Relaxed structures: Fm-3m RbF(100) on R-3m CsICl2(12-32)

9 cells of RbF(100) on 2 of CsICl2(12-32), with [013] along [10-1-2]; the film is strained by +3.1% and −2.0% in the plane and +0.1% along its normal. The learned potential PET-MAD placed the film on the substrate, for up to three pairs of terminations. DFT then relaxed up to 6 Å on each side of the interface, with the rest of the substrate held and the rest of the film rigid, and the same atoms of each slab alone.

The interface (40 Cl, 20 Cs, 63 F, 20 I and 63 Rb atoms), relaxed in r2SCAN+rVV10:
206
Lattice="-2.4612 8.5779 0 -14.0945 -8.5779 0 0 0 51.84" pbc="T T F"
Cl -8.747 -3.792 6.705
Cl -2.93 4.786 6.705
I -10.09 -1.761 7.426
I -4.274 6.817 7.426
Cs -14.234 -1.807 7.789
Cs -5.956 -1.807 7.789
Cl -11.431 0.281 8.25
Cl -3.153 0.281 8.25
Cl -13.28 -7.399 8.635
Cl -7.463 1.179 8.635
I -14.607 -5.406 9.468
I -8.79 3.172 9.468
Cs -10.421 -5.397 9.578
Cs -4.604 3.181 9.578
Cl -7.644 -3.369 10.354
Cl -1.827 5.209 10.354
Cl -12.277 -2.513 10.692
Cl -6.461 6.065 10.692
Cs -9.417 -0.416 11.436
Cs -1.139 -0.416 11.436
I -13.538 -0.435 11.512
I -5.26 -0.435 11.512
Cl -12.333 -6.939 12.306
Cl -6.516 1.639 12.306
Cl -11.158 2.466 12.628
Cl -2.88 2.466 12.628
Cs -14.095 -4.044 13.435
I -9.956 -4.044 13.435
Cs -8.278 4.534 13.435
I -4.139 4.534 13.435
Cl -11.214 -1.976 14.242
Cl -5.397 6.602 14.242
Cl -15.856 -1.149 14.565
Cl -7.579 -1.149 14.565
Cs -12.976 0.919 15.372
I -8.837 0.919 15.372
Cs -4.698 0.919 15.372
I -0.559 0.919 15.372
Cl -10.096 2.987 16.179
Cl -1.818 2.987 16.179
Cl -12.277 -4.764 16.501
Cl -6.46 3.814 16.501
I -13.535 -2.696 17.308
Cs -9.396 -2.696 17.308
I -5.257 -2.696 17.308
Cs -3.58 5.882 17.308
Cl -14.794 -0.628 18.115
Cl -6.516 -0.628 18.115
Cl -11.158 0.199 18.438
Cl -2.88 0.199 18.438
Cs -14.094 -6.311 19.245
I -12.417 2.267 19.245
Cs -8.278 2.267 19.245
I -4.139 2.267 19.245
Cl -11.214 -4.243 20.052
Cl -5.397 4.335 20.052
Cl -7.405 -3.447 20.434
Cl -1.733 5.157 20.414
I -8.748 -1.393 21.217
Cs -4.657 -1.296 21.186
Cs -12.982 -1.385 21.33
I -3.003 7.214 21.252
Cl -10.061 0.627 21.979
Cl -1.796 0.712 22.044
Cl -6.532 1.624 22.246
Cl -12.28 -6.978 22.297
Cs -9.372 -4.949 22.921
Cs -3.575 3.564 23.023
I -13.574 -4.968 23.286
I -7.84 3.364 23.623
Cl -14.886 -3.019 24.244
Cl -11.064 -2.195 24.51
Cl -6.812 -3.575 24.975
I -12.175 0.075 25.071
I -3.658 -0.57 25.239
Cs -8.102 -0.441 25.162
Cs -16.229 0.16 25.193
Cl -4.54 5.981 25.189
Cl -5.062 1.55 25.418
Cl -10.798 -6.278 25.639
F -14.109 -7.66 27.94
F -8.395 -1.58 27.859
Rb -8.537 -4.691 28.123
Rb -13.978 -4.643 28.158
Rb -11.193 -1.821 28.23
Rb -5.444 3.873 28.195
Rb -5.615 -1.864 28.302
Rb -2.652 6.58 28.336
F -13.98 -1.807 28.392
Rb -2.853 1.033 28.393
F -11.031 1.055 28.44
F -2.648 3.817 28.402
F -11.268 -4.629 28.495
Rb -13.789 1.009 28.496
F -5.603 0.957 28.547
Rb -8.297 1.193 28.489
F -8.226 3.924 28.451
F -5.348 6.745 28.507
F -14.016 -4.739 31.048
Rb -8.406 -1.819 31.038
Rb -14.123 -7.567 31.063
F -8.495 -4.639 31.052
Rb -13.906 -1.879 31.122
F -11.142 -1.797 31.083
F -5.679 -1.837 31.127
Rb -8.194 3.908 31.149
F -5.434 3.879 31.098
Rb -2.684 3.882 31.128
F -2.578 6.757 31.11
Rb -11.252 -4.664 31.155
F -13.843 1.011 31.192
F -8.312 1.011 31.178
Rb -5.527 1.03 31.19
F -2.751 1.025 31.153
Rb -11.071 1.068 31.151
Rb -5.365 6.724 31.166
F -14.117 -7.55 33.92
Rb -14.018 -4.691 33.92
F -11.258 -4.691 33.92
Rb -8.499 -4.691 33.92
F -13.918 -1.831 33.92
Rb -11.159 -1.831 33.92
F -8.4 -1.831 33.92
Rb -5.64 -1.831 33.92
Rb -13.819 1.028 33.92
F -11.059 1.028 33.92
Rb -8.3 1.028 33.92
F -5.541 1.028 33.92
Rb -2.782 1.028 33.92
F -8.201 3.887 33.92
Rb -5.442 3.887 33.92
F -2.682 3.887 33.92
F -5.342 6.746 33.92
Rb -2.583 6.746 33.92
Rb -14.117 -7.55 36.716
F -14.018 -4.691 36.716
Rb -11.258 -4.691 36.716
F -8.499 -4.691 36.716
Rb -13.918 -1.831 36.716
F -11.159 -1.831 36.716
Rb -8.4 -1.831 36.716
F -5.64 -1.831 36.716
F -13.819 1.028 36.716
Rb -11.059 1.028 36.716
F -8.3 1.028 36.716
Rb -5.541 1.028 36.716
F -2.782 1.028 36.716
Rb -8.201 3.887 36.716
F -5.442 3.887 36.716
Rb -2.682 3.887 36.716
Rb -5.342 6.746 36.716
F -2.583 6.746 36.716
F -14.117 -7.55 39.512
Rb -14.018 -4.691 39.512
F -11.258 -4.691 39.512
Rb -8.499 -4.691 39.512
F -13.918 -1.831 39.512
Rb -11.159 -1.831 39.512
F -8.4 -1.831 39.512
Rb -5.64 -1.831 39.512
Rb -13.819 1.028 39.512
F -11.059 1.028 39.512
Rb -8.3 1.028 39.512
F -5.541 1.028 39.512
Rb -2.782 1.028 39.512
F -8.201 3.887 39.512
Rb -5.442 3.887 39.512
F -2.682 3.887 39.512
F -5.342 6.746 39.512
Rb -2.583 6.746 39.512
Rb -14.108 -7.541 42.305
F -14.018 -4.689 42.335
Rb -11.249 -4.682 42.305
F -8.499 -4.689 42.335
Rb -13.909 -1.822 42.305
F -11.159 -1.83 42.335
Rb -8.391 -1.822 42.305
F -5.64 -1.83 42.335
F -13.819 1.029 42.335
Rb -11.05 1.037 42.305
F -8.3 1.029 42.335
Rb -5.532 1.037 42.305
F -2.782 1.029 42.335
Rb -8.192 3.896 42.305
F -5.441 3.889 42.335
Rb -2.673 3.896 42.305
F -2.583 6.748 42.335
Rb -5.333 6.755 42.305
F -14.119 -7.552 45.053
Rb -14.019 -4.69 45.106
F -11.261 -4.693 45.053
Rb -8.5 -4.69 45.106
F -13.92 -1.833 45.053
Rb -11.16 -1.831 45.106
F -8.402 -1.833 45.053
Rb -5.642 -1.831 45.106
Rb -13.82 1.029 45.106
F -11.062 1.026 45.053
Rb -8.302 1.029 45.106
F -5.543 1.026 45.053
Rb -2.783 1.029 45.106
F -8.203 3.885 45.053
Rb -5.443 3.888 45.106
F -2.685 3.885 45.053
F -5.345 6.744 45.053
Rb -2.584 6.747 45.106

The strained slab of Fm-3m RbF(100) alone (63 F and 63 Rb atoms), relaxed in r2SCAN+rVV10:
126
Lattice="-2.4612 8.5779 0 -14.0945 -8.5779 0 0 0 30.24" pbc="T T F"
Rb -14.004 -4.692 6.728
Rb -8.485 -4.692 6.728
Rb -11.145 -1.833 6.728
Rb -5.626 -1.833 6.728
Rb -13.805 1.027 6.728
Rb -8.286 1.027 6.728
Rb -2.768 1.027 6.728
Rb -5.428 3.886 6.728
Rb -2.569 6.745 6.728
F -14.104 -7.552 6.783
F -11.245 -4.693 6.783
F -13.905 -1.833 6.783
F -8.386 -1.833 6.783
F -11.046 1.026 6.783
F -5.528 1.026 6.783
F -8.188 3.885 6.783
F -2.669 3.885 6.783
F -5.329 6.744 6.783
Rb -14.102 -7.552 9.535
F -14.004 -4.692 9.505
Rb -11.243 -4.692 9.535
F -8.486 -4.692 9.505
Rb -13.903 -1.833 9.535
F -11.146 -1.833 9.505
Rb -8.385 -1.833 9.535
F -5.627 -1.833 9.505
F -13.806 1.027 9.505
Rb -11.044 1.026 9.535
F -8.287 1.027 9.505
Rb -5.526 1.026 9.535
F -2.768 1.027 9.505
Rb -8.186 3.885 9.535
F -5.428 3.886 9.505
Rb -2.667 3.885 9.535
Rb -5.327 6.745 9.535
F -2.57 6.745 9.505
F -14.101 -7.553 12.326
Rb -14.002 -4.694 12.326
F -11.242 -4.694 12.326
Rb -8.483 -4.694 12.326
F -13.902 -1.834 12.326
Rb -11.143 -1.834 12.326
F -8.384 -1.834 12.326
Rb -5.625 -1.834 12.326
Rb -13.803 1.025 12.326
F -11.044 1.025 12.326
Rb -8.284 1.025 12.326
F -5.525 1.025 12.326
Rb -2.766 1.025 12.326
F -8.185 3.884 12.326
Rb -5.426 3.884 12.326
F -2.667 3.884 12.326
F -5.326 6.743 12.326
Rb -2.567 6.744 12.326
Rb -14.101 -7.553 15.122
F -14.002 -4.694 15.122
Rb -11.242 -4.694 15.122
F -8.483 -4.694 15.122
Rb -13.902 -1.834 15.122
F -11.143 -1.834 15.122
Rb -8.384 -1.834 15.122
F -5.625 -1.834 15.122
F -13.803 1.025 15.122
Rb -11.044 1.025 15.122
F -8.284 1.025 15.122
Rb -5.525 1.025 15.122
F -2.766 1.025 15.122
Rb -8.185 3.884 15.122
F -5.426 3.884 15.122
Rb -2.667 3.884 15.122
Rb -5.326 6.743 15.122
F -2.567 6.744 15.122
F -14.101 -7.553 17.918
Rb -14.002 -4.694 17.918
F -11.242 -4.694 17.918
Rb -8.483 -4.694 17.918
F -13.902 -1.834 17.918
Rb -11.143 -1.834 17.918
F -8.384 -1.834 17.918
Rb -5.625 -1.834 17.918
Rb -13.803 1.025 17.918
F -11.044 1.025 17.918
Rb -8.284 1.025 17.918
F -5.525 1.025 17.918
Rb -2.766 1.025 17.918
F -8.185 3.884 17.918
Rb -5.426 3.884 17.918
F -2.667 3.884 17.918
F -5.326 6.743 17.918
Rb -2.567 6.744 17.918
Rb -14.092 -7.544 20.711
F -14.002 -4.692 20.741
Rb -11.233 -4.685 20.711
F -8.483 -4.692 20.741
Rb -13.893 -1.825 20.711
F -11.143 -1.833 20.741
Rb -8.375 -1.825 20.711
F -5.625 -1.833 20.741
F -13.803 1.026 20.741
Rb -11.035 1.034 20.711
F -8.284 1.026 20.741
Rb -5.516 1.034 20.711
F -2.766 1.026 20.741
Rb -8.176 3.893 20.711
F -5.426 3.886 20.741
Rb -2.658 3.893 20.711
F -2.567 6.745 20.741
Rb -5.317 6.752 20.711
F -14.103 -7.555 23.459
Rb -14.003 -4.693 23.512
F -11.245 -4.696 23.459
Rb -8.484 -4.693 23.512
F -13.905 -1.836 23.459
Rb -11.144 -1.834 23.512
F -8.386 -1.836 23.459
Rb -5.626 -1.834 23.512
Rb -13.804 1.026 23.512
F -11.046 1.023 23.459
Rb -8.286 1.026 23.512
F -5.527 1.023 23.459
Rb -2.767 1.026 23.512
F -8.187 3.882 23.459
Rb -5.427 3.885 23.512
F -2.669 3.882 23.459
F -5.329 6.742 23.459
Rb -2.568 6.744 23.512
